Relaxed structures from a DFT study of a regular O atom near the interface of amorphous SiO2 on amorphous InGaZnO4

They can include metastable forms and reference structures, such as a clean host or a free molecule. Learned potentials proposed many of the starting structures, and made any amorphous part.

A reaction's end (Ga20HIn20O150Si35Zn20, charge +1), relaxed in HSE06:
246
Lattice="11 0 0 0 11 0 0 0 26.3236" pbc="T T T"
Si 9.352 10.066 0.105
O 7.661 9.951 0.19
O 9.805 0.535 0.431
O 6.79 1.875 0.375
Zn 0.338 5.941 0.429
O 4.743 3.683 0.465
O 1.532 7.53 0.489
Zn 8.884 2.137 0.595
Ga 6.325 0.148 0.732
O 2.21 2.623 0.778
In 5.411 5.805 0.827
O 2.207 10.549 0.822
O 9.459 6.113 0.896
O 6.591 7.494 1.094
O 10.005 9.023 1.197
H 1.275 3.852 1.425
In 8.547 7.617 1.845
O 0.734 4.548 1.869
Zn 3.67 3.487 2.023
Ga 0.891 8.64 1.97
In 1.835 1.004 2.215
O 8.871 3.195 2.215
O 6.06 10.778 2.49
O 4.426 5.347 2.626
O 2.69 8.414 2.839
Zn 4.639 9.346 2.759
Ga 10.495 3.567 2.898
O 10.954 7.396 3.124
O 0.736 10.208 3.134
O 0.311 1.97 3.249
O 5.843 2.816 3.186
O 3.515 10.88 3.358
O 3.031 2.44 3.47
Zn 7.732 2.429 3.518
Zn 3.645 6.921 3.693
O 8.137 8.527 3.656
Ga 5.62 4.53 3.853
Zn 7.39 10.272 3.894
O 7.072 5.611 3.969
In 5.015 1.117 4.082
Zn 0.672 5.936 4.226
Ga 2.241 9.805 4.151
O 8.518 0.81 4.295
O 5.119 8.141 4.268
O 10.338 4.495 4.515
In 10.62 0.606 4.674
In 9.919 8.191 4.765
O 2.444 6.053 4.897
Zn 6.836 7.389 4.905
Ga 2.558 2.179 5.245
O 6.118 10.801 5.296
O 1.718 0.55 5.4
O 7.271 3.128 5.545
O 4.773 4.569 5.477
In 8.388 4.92 5.46
O 2.647 9.003 5.718
O 10.554 9.825 5.738
O 4.263 1.872 5.934
O 8.63 6.948 5.855
Zn 5 9.249 6.006
O 0.22 6.994 6.069
O 10.111 1.842 6.334
O 1.868 3.56 6.277
Ga 3.159 4.978 6.298
In 7.951 1.258 6.408
Zn 10.882 3.618 6.432
Ga 1.894 7.556 6.574
Ga 5.623 3.495 6.769
O 6.244 7.929 6.976
O 9.473 4.777 7.297
In 1.994 10.488 7.268
O 2.998 6.383 7.448
Ga 10.011 6.631 7.493
O 8.181 10.503 7.462
O 6.134 1.817 7.617
O 6.627 4.887 7.642
Zn 10.044 9.82 7.625
O 4.225 10.127 7.599
Ga 4.507 0.941 7.695
O 3.998 3.895 7.916
Ga 7.526 8.85 7.92
O 2.735 1.272 8.152
O 1.569 8.617 8.179
O 9.223 8.12 8.264
Zn 10.355 1.639 8.403
Zn 5.713 6.614 8.415
O 8.484 2.227 8.459
Ga 2.396 3.022 8.478
O 0.318 10.974 8.474
Ga 7.945 4.016 8.648
O 0.553 3.262 8.733
O 0.374 6.161 8.755
Ga 6.787 1.481 9.429
In 2.289 6.967 9.42
O 4.347 7.63 9.506
O 6.847 9.123 9.622
O 5.01 0.71 9.684
Ga 10.778 4.697 9.654
In 4.748 9.606 9.767
O 6.608 3.303 9.934
Zn 4.814 4.08 9.87
O 8.946 4.908 9.926
Zn 0.907 9.657 10.031
O 3.105 3.008 10.263
O 6.292 6.123 10.424
O 3.488 5.55 10.576
O 7.649 0.719 10.845
O 2.845 10.125 10.762
In 8.335 9.694 10.949
O 10.288 10.364 10.875
In 3.134 1.119 11.041
O 1.379 7.994 11.092
Ga 7.931 5.839 11.229
O 0.527 4.979 11.316
Ga 4.78 6.727 11.325
O 9.76 2.502 11.444
Zn 2.353 4.281 11.536
O 8.968 7.279 11.684
Ga 10.578 0.899 11.894
In 7.739 2.627 11.857
O 1.276 1.596 12.011
O 4.758 8.495 12.049
O 5.71 2.496 12.346
In 0.129 6.913 12.361
Zn 10.557 3.843 12.614
O 7.598 4.622 12.571
In 2.701 8.912 12.752
O 7.58 9.492 12.861
O 3.605 1.139 13.093
O 4.576 5.713 13.066
O 2.202 6.861 13.379
O 9.925 0.041 13.451
Si 5.121 1.543 13.548
O 2.466 4.176 13.462
Ga 5.758 9.196 13.536
Zn 8.512 7.893 13.557
O 5.93 0.137 13.668
O 10.245 5.5 13.651
O 10.407 8.384 13.711
O 1.369 10.129 13.754
Zn 7.906 0.186 13.874
In 5.968 4.232 13.901
Si 3.13 5.627 13.895
In 1.912 2.076 14.023
O 8.235 2.1 14.029
O 10.864 2.694 14.143
Si 10.844 9.871 14.168
O 6.644 7.75 14.402
O 4.086 9.219 14.511
O 5.135 2.55 14.78
Si 9.482 2.558 14.987
Si 9.77 5.463 15.197
O 8.659 6.65 15.402
O 9.111 4.035 15.547
O 6.373 5.301 15.532
O 3.441 5.649 15.477
Si 7.011 6.731 15.623
O 10.387 10.021 15.732
O 2.098 2.004 15.991
O 0.044 5.721 16.133
Si 4.065 9.689 16.08
O 9.749 1.554 16.217
O 5.396 10.584 16.273
O 7.909 10.797 16.418
O 2.76 10.516 16.509
Si 9.519 0.018 16.656
Si 3.604 5.123 17.006
O 6.669 7.405 17.044
O 4.389 3.737 17.057
O 4.235 8.45 17.082
Si 6.525 0.19 17.227
Si 2.473 0.992 17.154
O 6.312 1.782 17.388
O 2.103 4.975 17.613
Si 0.595 5.546 17.628
Si 4.963 2.527 17.929
Si 5.275 7.498 17.864
O 3.792 1.417 18.011
O 4.473 6.11 17.955
O 1.274 0.897 18.233
O 9.902 10.787 18.194
O 0.589 7.029 18.28
O 10.61 4.58 18.48
O 6.514 10.523 18.699
Si 10.916 0.721 19.056
O 10.104 2.101 19.278
O 5.745 8.081 19.308
O 5.367 3.102 19.395
O 2.622 8.164 19.584
Si 10.359 3.612 19.744
Si 1.192 7.414 19.712
Si 5.908 9.603 19.872
O 4.395 9.993 20.32
O 3.119 3.969 20.42
O 0.243 0.048 20.478
O 1.419 6.058 20.547
O 0.202 8.41 20.509
Si 4.703 3.851 20.64
O 0.652 3.564 20.695
O 9.131 4.157 20.675
O 5.22 5.375 20.84
Si 3.357 8.878 20.842
Si 1.801 4.595 21.076
O 6.792 9.751 21.208
Si 0.629 9.746 21.331
O 4.061 7.704 21.727
O 2.209 9.646 21.682
O 4.988 3.02 21.996
Si 5.016 6.44 22.031
Si 8.84 3.972 22.249
O 6.503 6.966 22.334
O 7.574 3.014 22.469
O 1.959 4.741 22.673
O 10.866 9.802 22.736
Si 6.794 10.349 22.725
O 6.112 0.813 22.774
O 8.931 8.023 22.843
Si 6.148 2.404 22.916
O 10.156 3.412 22.998
O 8.521 5.399 23.027
O 8.363 10.583 23.096
Si 7.845 6.892 23.177
O 4.391 5.633 23.324
Si 9.467 9.457 23.411
O 6.104 9.367 23.783
Si 2.932 5.148 23.873
O 5.853 2.832 24.454
Si 10.585 3.49 24.558
O 2.343 6.451 24.659
O 2.986 3.824 24.827
O 7.521 6.942 24.775
O 0.782 2.456 24.877
O 9.721 9.399 25.001
O 10.861 5.025 25.054
O 2.843 9.171 25.093
O 3.047 1.041 25.154
O 9.19 3.205 25.364
Si 2.298 2.479 25.46
In 8.688 5.304 25.528
In 6.167 8.489 25.583
Si 2.741 7.647 25.68
Si 3.208 10.569 25.888
Si 6.059 3.173 26.002
O 6.894 4.564 26.231
O 4.282 7.3 26.16
O 4.817 10.352 26.3
